Relaxed surfaces of Y2O2Te (C2/c)

Miller indices refer to the conventional cell with roughly a = 13.0 Å, b = 3.9 Å, c = 7.8 Å, beta = 107.5°. A slab's termination, or an adsorbate's site, needn't be the most stable one. Unless it was free, the lattice is the bulk crystal's, which may come from another functional.

A (100) slab (24 O, 12 Te and 24 Y atoms), relaxed in r2SCAN:
60
Lattice="7.8188 0 0 0 7.9166 0 0 0 34.1257" pbc="T T F"
Te 1.94 0.001 7.875
Te 5.849 3.961 7.875
Y 3.895 1.987 9.717
Y 7.805 1.976 9.717
Y 3.891 5.946 9.721
Y 7.8 5.933 9.72
O 3.944 0.016 10.778
O 5.855 1.937 10.8
O 1.946 2.025 10.8
O 0.034 3.946 10.779
O 3.843 3.974 10.778
O 1.932 5.896 10.802
O 5.841 5.982 10.803
O 7.752 7.905 10.777
Y 1.938 0.003 11.783
Y 5.848 3.959 11.784
Y 5.848 0.002 11.932
Y 1.939 3.96 11.932
Te 0.101 1.703 13.92
Te 4.012 2.258 13.923
Te 7.686 5.662 13.924
Te 3.775 6.216 13.92
Y 5.837 0.008 15.985
Y 1.934 3.951 15.985
Y 5.844 3.966 15.992
Y 1.927 7.908 15.991
O 1.935 1.968 17.049
O 5.85 1.989 17.05
O 1.929 5.921 17.05
O 5.832 5.954 17.049
O 3.883 0.011 17.077
O 7.805 3.942 17.076
O 3.889 3.974 17.076
O 7.786 7.906 17.076
Y 3.89 1.987 18.135
Y 7.8 1.971 18.141
Y 3.883 5.945 18.141
Y 7.793 5.93 18.134
Te 5.716 0.276 20.206
Te 2.043 3.679 20.205
Te 5.951 4.233 20.202
Te 1.806 7.637 20.203
Y 7.788 1.977 22.194
Y 3.879 5.936 22.194
Y 3.879 1.976 22.343
Y 7.789 5.937 22.342
O 7.782 0.042 23.326
O 1.874 1.963 23.348
O 5.885 1.991 23.348
O 7.795 3.914 23.323
O 3.886 4 23.323
O 1.975 5.922 23.348
O 5.783 5.95 23.347
O 3.872 7.87 23.326
Y 5.832 0.004 24.408
Y 1.927 3.95 24.405
Y 5.836 3.963 24.405
Y 1.922 7.909 24.409
Te 3.878 1.978 26.251
Te 7.787 5.935 26.251

A (100) slab (12 O, 6 Te and 12 Y atoms), relaxed in r2SCAN with the first 10 atoms held:
30
Lattice="3.9583 0 0 0 7.8188 0 0 0 32.0627" pbc="T T F"
Y 1.971 3.901 13.925
Y 1.987 7.81 13.925
O 1.965 1.947 15.015
O 3.944 3.902 14.984
O 1.993 5.856 15.015
O 0.014 7.811 14.984
Y 3.95 1.948 16.074
Y 0.008 5.857 16.074
Te 1.684 3.894 18.137
Te 2.274 7.803 18.137
Y 3.95 1.962 7.694
Y 0.009 5.871 7.694
O 0 0.007 8.705
O 1.965 1.962 8.674
O 0 3.917 8.705
O 1.994 5.871 8.674
Y 1.979 0.007 9.823
Y 1.979 3.917 9.823
Te 3.702 1.961 11.79
Te 0.257 5.87 11.79
Y 0 1.939 20.27
Y 0 5.849 20.27
O 1.979 1.939 21.283
O 3.946 3.894 21.306
O 1.979 5.849 21.283
O 0.012 7.803 21.306
Y 1.974 3.894 22.418
Y 1.985 7.803 22.418
Te 3.954 1.939 24.483
Te 0.005 5.849 24.483

A (20-1) slab (12 O, 6 Te and 12 Y atoms), relaxed in r2SCAN:
30
Lattice="3.9583 0 0 1.9791 8.5993 0 0 0 30.9698" pbc="T T F"
O 1.981 8.284 7.691
Te 1.879 4.501 8.327
Y 3.937 7.523 8.375
Y 3.953 1.798 8.455
O 1.98 0.993 9.094
O 3.947 2.241 10.583
Y 3.951 4.417 11.135
Te 2.26 7.261 11.179
Y 1.97 1.501 11.306
O 1.968 3.636 11.915
O 3.974 4.97 13.332
Y 3.964 7.086 14.036
Te 3.679 1.329 14.081
Y 1.991 4.196 14.06
O 1.992 6.323 14.756
O 3.945 7.622 16.214
Y 1.967 1.15 16.91
Te 4.238 4.017 16.888
Y 1.973 6.859 16.934
O 3.942 0.376 17.637
O 1.991 1.709 19.055
Y 1.988 3.845 19.663
Y 3.966 0.929 19.835
Te 3.678 6.684 19.791
O 3.969 3.105 20.387
O 1.978 4.353 21.876
Y 3.963 3.548 22.515
Te 2.079 0.845 22.642
Y 2.001 6.422 22.594
O 3.957 5.661 23.279

A (201) slab (24 O, 12 Te and 24 Y atoms), relaxed in r2SCAN with the first 22 atoms held:
60
Lattice="7.9166 0 0 -1.9791 11.6016 0 0 0 27.9874" pbc="T T F"
Te 1.684 6.669 11.879
Te 5.642 6.669 11.879
O 1.993 0.055 12.421
O 5.952 0.055 12.421
Y -0.008 9.422 12.562
Y 3.95 9.422 12.562
Y 0.008 0.628 13.311
Y 3.967 0.628 13.311
O 1.965 9.996 13.452
O 5.923 9.996 13.452
Te 2.274 3.381 13.994
Te 6.232 3.381 13.994
O -0.014 8.368 14.535
O 3.944 8.368 14.535
Y 0.008 6.134 14.676
Y 3.967 6.134 14.676
Y 1.971 8.942 15.426
Y 5.929 8.942 15.426
O 1.993 6.708 15.567
O 5.952 6.708 15.567
Te 1.684 0.093 16.108
Te 5.642 0.093 16.108
Te 0.001 2.264 7.449
O 1.955 6.721 8.279
O 5.961 6.721 8.27
Y 1.846 4.544 8.502
Y 6.068 4.54 8.498
O 3.954 4.923 9.128
Y 3.985 7.228 9.103
Y 0.022 7.378 9.147
O -0.014 5.171 9.449
Te 2.09 10.041 9.719
Te 6.032 9.95 9.841
O 1.992 3.321 10.332
O 5.948 3.32 10.334
Y 1.954 1.008 10.436
Y 6.007 1.013 10.435
Y 3.968 3.874 11.195
O 3.984 1.646 11.252
O 0.029 1.659 11.35
Y 0.011 3.878 11.286
O 0.028 5.106 16.639
Y 0.011 2.884 16.7
O 3.982 5.112 16.732
Y 3.959 2.888 16.793
O 5.943 3.438 17.649
Y 6.004 5.746 17.553
Y 1.954 5.756 17.551
O 1.988 3.446 17.66
Te 0.129 8.442 18.15
Te 4.074 8.293 18.274
O -0.017 1.592 18.537
Y 5.958 10.985 18.838
O 3.944 1.842 18.86
Y 1.987 11.142 18.885
Y 1.836 2.225 19.491
Y 6.061 2.218 19.484
O 1.944 0.049 19.719
O 5.953 0.037 19.705
Te -0.016 4.503 20.535

A (310) slab (16 O, 8 Te and 16 Y atoms), relaxed in r2SCAN:
40
Lattice="7.8188 0 0 1.9393 8.639 0 0 0 25.4051" pbc="T T F"
O 1.939 1.036 7.709
O 5.867 1.005 7.665
Te 7.814 5.564 7.965
Y 7.81 0.22 8.376
Y 3.903 0.278 8.385
Y 1.904 3.127 8.492
Y 5.907 3.115 8.472
Te 3.903 6.114 8.587
O 3.909 2.357 9.112
O 7.81 2.252 9.198
O 1.947 3.632 10.628
O 5.862 3.612 10.601
Te 7.806 8.413 10.964
Y 1.952 5.782 11.23
Y 5.855 5.777 11.219
Y 3.908 2.869 11.34
Y 7.811 2.856 11.373
Te 1.98 0.217 11.452
O 3.904 4.988 12.023
O 7.81 4.977 12.005
O 1.948 6.382 13.401
O 5.854 6.372 13.382
Te 5.839 2.503 13.953
Y 1.947 8.503 14.032
Y 5.85 8.49 14.065
Y 3.903 5.582 14.186
Y 7.806 5.577 14.175
Te 1.952 2.946 14.441
O 3.896 7.748 14.804
O 7.811 7.728 14.777
O 7.828 0.468 16.207
O 3.91 0.364 16.293
Te 5.855 5.246 16.818
Y 3.851 8.244 16.933
Y 7.854 8.233 16.913
Y 3.916 2.443 17.021
Y 7.827 2.501 17.03
Te 1.944 5.795 17.44
O 1.952 1.716 17.74
O 5.88 1.685 17.696
